Relaxed surfaces of ZrSeTe2 (P21/m)

Miller indices refer to the conventional cell with roughly a = 5.8 Å, b = 3.9 Å, c = 10.0 Å, beta = 97.7°. A slab's termination, or an adsorbate's site, needn't be the most stable one. Unless it was free, the lattice is the bulk crystal's, which may come from another functional.

A (001) slab (4 Se, 8 Te and 4 Zr atoms), relaxed in r2SCAN+D4:
16
Lattice="3.8999 0 0 0 5.8496 0 0 0 31.7327" pbc="T T F"
Te 0.975 0.749 7.471
Te 0.975 3.893 7.825
Zr 2.925 5.4 9.455
Se 2.925 2.26 10.409
Se 0.975 5.277 11.345
Zr 0.975 2.144 12.301
Te 2.925 3.639 13.946
Te 2.925 0.921 14.257
Te 0.975 4.929 17.476
Te 0.975 2.211 17.787
Zr 2.925 3.706 19.431
Se 2.925 0.572 20.388
Se 0.975 3.589 21.323
Zr 0.975 0.45 22.277
Te 2.925 1.957 23.907
Te 2.925 5.101 24.262

A (10-3) slab (8 Se, 16 Te and 8 Zr atoms), relaxed in r2SCAN+D4 with the first 16 atoms held:
32
Lattice="3.8999 0 0 0 18.7401 0 0 0 29.9768" pbc="T T F"
Se 0.975 2.892 12.279
Te 2.925 16.684 12.326
Zr 0.975 0.085 12.92
Te 0.975 8.76 13.139
Te 2.925 13.861 13.725
Zr 2.925 3.797 13.945
Te 0.975 5.938 14.538
Se 2.925 0.99 14.585
Te 2.925 11.731 15.439
Se 0.975 16.679 15.391
Zr 0.975 13.872 16.032
Te 0.975 3.808 16.252
Te 2.925 8.909 16.838
Zr 2.925 17.584 17.057
Te 0.975 0.985 17.651
Se 2.925 14.778 17.698
Te 2.925 5.154 7.645
Te 2.925 2.768 8.943
Se 0.975 7.596 9.269
Zr 0.975 4.826 9.873
Te 2.925 0.086 10.638
Zr 2.925 8.404 10.909
Te 0.975 10.681 11.162
Se 2.925 5.702 11.589
Se 0.975 11.967 18.387
Te 2.925 6.988 18.815
Zr 0.975 9.266 19.067
Te 0.975 17.583 19.339
Zr 2.925 12.843 20.104
Se 2.925 10.073 20.707
Te 0.975 14.901 21.034
Te 0.975 12.515 22.332

A (10-1) slab (6 Se, 12 Te and 6 Zr atoms), relaxed in r2SCAN+D4 with the first 8 atoms held:
24
Lattice="3.8999 0 0 0 10.8075 0 0 0 28.7751" pbc="T T F"
Se 0.975 2.133 12.897
Te 0.975 5.924 12.989
Te 2.925 9.678 13.158
Zr 2.925 3.832 13.737
Zr 0.975 0.208 15.038
Te 0.975 5.17 15.617
Te 2.925 8.923 15.786
Se 2.925 1.907 15.878
Te 0.975 7.933 7.494
Se 0.975 4.323 7.73
Te 2.925 1.34 7.807
Zr 2.925 5.929 8.611
Zr 0.975 2.403 9.801
Te 0.975 7.538 10.214
Te 2.925 0.231 10.283
Se 2.925 4.1 10.715
Se 0.975 10.747 18.06
Te 0.975 3.809 18.493
Te 2.925 7.31 18.561
Zr 2.925 1.637 18.974
Zr 0.975 8.919 20.164
Te 0.975 2.701 20.968
Se 2.925 10.525 21.045
Te 2.925 6.915 21.281

A (10-2) slab (6 Se, 12 Te and 6 Zr atoms), relaxed in r2SCAN+D4 with the first 10 atoms held:
24
Lattice="3.8999 0 0 0 14.1343 0 0 0 27.9321" pbc="T T F"
Te 2.925 0.48 11.627
Te 0.975 9.509 12.178
Se 0.975 3.595 12.632
Te 2.925 12.913 13.767
Zr 0.975 0.998 13.875
Zr 2.925 4.845 14.057
Te 0.975 7.064 14.165
Se 2.925 2.248 15.3
Te 2.925 10.468 15.754
Te 0.975 5.363 16.305
Te 2.925 4.779 7.624
Se 0.975 7.517 8.667
Te 2.925 2.733 9.409
Te 0.975 10.945 9.827
Zr 0.975 4.942 9.868
Zr 2.925 8.671 10.083
Se 2.925 6.184 11.345
Se 0.975 13.793 16.587
Zr 0.975 11.306 17.849
Zr 2.925 0.9 18.064
Te 2.925 9.032 18.105
Te 0.975 3.11 18.523
Se 2.925 12.46 19.265
Te 0.975 1.064 20.308

A (101) slab (6 Se, 12 Te and 6 Zr atoms), relaxed in r2SCAN+D4 with the first 8 atoms held:
24
Lattice="3.8999 0 0 0 12.4963 0 0 0 27.8218" pbc="T T F"
Te 0.975 8.77 12.168
Se 2.925 5.716 12.425
Zr 0.975 4.134 13.47
Te 2.925 1.836 13.679
Te 0.975 10.66 14.143
Zr 2.925 8.362 14.352
Se 0.975 6.78 15.396
Te 2.925 3.726 15.654
Te 0.975 5.257 7.367
Se 2.925 2.403 7.949
Te 2.925 11.302 8.545
Zr 0.975 1.026 9.14
Te 0.975 7.072 9.386
Zr 2.925 4.795 9.561
Se 0.975 3.273 10.786
Te 2.925 12.361 11.072
Te 0.975 0.136 16.749
Se 2.925 9.223 17.035
Zr 0.975 7.701 18.261
Te 2.925 5.424 18.435
Zr 2.925 11.47 18.682
Te 0.975 1.194 19.277
Se 0.975 10.094 19.873
Te 2.925 7.239 20.455

A (100) slab (6 Se, 12 Te and 6 Zr atoms), relaxed in r2SCAN+D4 with the first 10 atoms held:
24
Lattice="3.8999 0 0 0 10.1125 0 0 0 31.0215" pbc="T T F"
Te 0.975 8.376 11.985
Te 2.925 1.736 13.268
Se 2.925 5.756 13.947
Zr 0.975 3.871 14.144
Te 0.975 8.585 15.129
Te 2.925 2.501 15.893
Zr 2.925 7.215 16.878
Se 0.975 5.329 17.074
Te 0.975 9.349 17.753
Te 2.925 2.709 19.036
Te 2.925 1.531 7.301
Se 2.925 4.979 8.473
Zr 0.975 3.199 8.873
Te 0.975 7.763 9.334
Te 2.925 1.26 10.025
Zr 2.925 6.307 11.03
Se 0.975 4.378 11.381
Se 2.925 6.707 19.641
Zr 0.975 4.779 19.992
Te 0.975 9.825 20.997
Te 2.925 3.322 21.688
Zr 2.925 7.887 22.149
Se 0.975 6.106 22.549
Te 0.975 9.554 23.721

A (102) slab (6 Se, 12 Te and 6 Zr atoms), relaxed in r2SCAN+D4 with the first 14 atoms held:
24
Lattice="3.8999 0 0 0 16.688 0 0 0 30.244" pbc="T T F"
Se 2.925 5.072 12.097
Te 0.975 10.3 12.363
Zr 2.925 8.152 13.206
Zr 0.975 3.846 13.542
Te 2.925 1.698 14.385
Te 0.975 12.623 14.491
Se 0.975 6.925 14.652
Se 2.925 9.763 15.592
Te 2.925 4.065 15.753
Te 0.975 14.99 15.859
Zr 2.925 12.843 16.702
Zr 0.975 8.536 17.038
Te 2.925 6.388 17.881
Se 0.975 11.616 18.147
Te 0.975 2.796 7.726
Te 0.975 5.346 8.719
Zr 2.925 3.409 9.927
Te 0.975 7.922 10.988
Se 0.975 2.182 11.307
Se 2.925 14.506 18.937
Te 2.925 8.766 19.256
Zr 0.975 13.279 20.317
Te 2.925 11.342 21.525
Te 2.925 13.892 22.518
